Relaxed surfaces of InN (Fm-3m)

Miller indices refer to the conventional cell with roughly a = 4.7 Å. A slab's termination, or an adsorbate's site, needn't be the most stable one. Unless it was free, the lattice is the bulk crystal's, which may come from another functional.

A (100) slab (7 In and 7 N atoms), relaxed in r2SCAN:
14
Lattice="3.2916 0 0 0 3.2916 0 0 0 28.3049" pbc="T T F"
In 0 0 7.193
N 1.646 1.646 7.186
N 0 0 9.498
In 1.646 1.646 9.496
In 0 0 11.826
N 1.646 1.646 11.825
N 0 0 14.152
In 1.646 1.646 14.152
In 0 0 16.479
N 1.646 1.646 16.48
N 0 0 18.807
In 1.646 1.646 18.809
In 0 0 21.112
N 1.646 1.646 21.119

A (210) slab (15 In and 15 N atoms), relaxed in r2SCAN:
30
Lattice="4.655 0 0 -2.3275 5.2044 0 0 0 28.9124" pbc="T T F"
In 0 0.195 7.2
N 2.327 0.193 7.233
N 0 2.049 8.334
In 2.327 2.075 8.29
N 2.327 4.132 9.097
In 0 4.15 9.11
In 0 1.057 10.331
N 2.327 1.05 10.356
N 0 3.147 11.33
In 2.327 3.122 11.34
N 2.327 5.189 12.346
In 0 5.193 12.361
In 0 2.09 13.418
N 2.327 2.091 13.441
N 0 4.164 14.456
In 2.327 4.164 14.456
N 0 1.032 15.472
In 2.327 1.032 15.494
In 0 3.134 16.552
N 2.327 3.138 16.567
In 0 0.001 17.572
N 0 5.18 17.582
N 0 2.073 18.556
In 2.327 2.065 18.582
In 0 4.177 19.803
N 2.327 4.195 19.816
In 0 1.048 20.622
N 2.327 1.074 20.578
N 0 2.929 21.68
In 2.327 2.927 21.712
